Monoclinic Fr2CuAgS3O from first principles

This crystal was modelled from FrCuO2 (Cmcm; itself a constructed crystal) by replacing 50% of the Cu by Ag in an ordered pattern, then replacing 75% of the O by S in an ordered pattern.

The geometry is from HSE06 (our DFT code, 480 eV cutoff) under symmetry constraints. Values from r2SCAN (our DFT code) and AM05+U (VASP; U = 7 eV on Cu d) follow a separate relaxation.

Computing times, on virtual CPUs of a shared AMD EPYC server
Method | k-points | One run
HSE06 (our DFT code) | 4×4×4 | 2.6 min on 4 CPUs
r2SCAN (our DFT code) | 5×5×4 | 1.9 min on 1 CPU
AM05+U (VASP) | 5×5×4 | not given
SCAN (VASP) | 5×5×4 | not given
HISS (our DFT code) | 3×3×3 | 93 s on 2 CPUs
One run is the wall time to compute the 8-atom cell from scratch, at fixed geometry with those k-points, plus any analysis of its bands, orbitals and charges, which differs between methods. Semilocal runs correct the energies, forces and stresses of HSE06 (our DFT code) and HISS (our DFT code) for a coarse k-mesh, and a single run's time leaves them out.

An atom moved by 0.8 Å as the cell relaxed, so its bonds may not be those that it was built with. The formation energy's elemental references include the S8 molecule.

The crystal is monoclinic (Cm). Its primitive cell in fractional coordinates:
a, b, c = 7.583, 7.583, 6.572 Å; α, β, γ = 86.16°, 93.84°, 132.21°
S 0.6187 0.3813 0.0309
S 0.4141 0.5859 0.9948
S 0.3917 0.6083 0.4639
O 0.6021 0.3979 0.4888
Ag 0.5145 0.4855 0.7298
Cu 0.5125 0.4875 0.265
Fr 0.8045 0.1955 0.7051
Fr 0.1419 0.8581 0.3216

At 0 K, HSE06 finds no imaginary vibration at the zone centre, though PBEsol in our DFT code finds a vibration that is very soft or unstable.

Method | Band gap (eV) | Formation energy (eV/atom) | Volume per atom (Å³) | Harmonic-mean electron mass (m_e)
HSE06 | 1.93 | −0.522 | 34.89 | n/a
r2SCAN | 1.02 | −0.661 | 34.41 | 0.616
AM05+U | 1.06 | n/a | 34.33 | n/a

In HSE06 the gap is indirect. PBEsol in our DFT code disagrees on the harmonic-mean electron mass, giving 0.871 m_e. The hybrid HISS in our DFT code disagrees on the harmonic-mean electron mass, giving 0.774 m_e.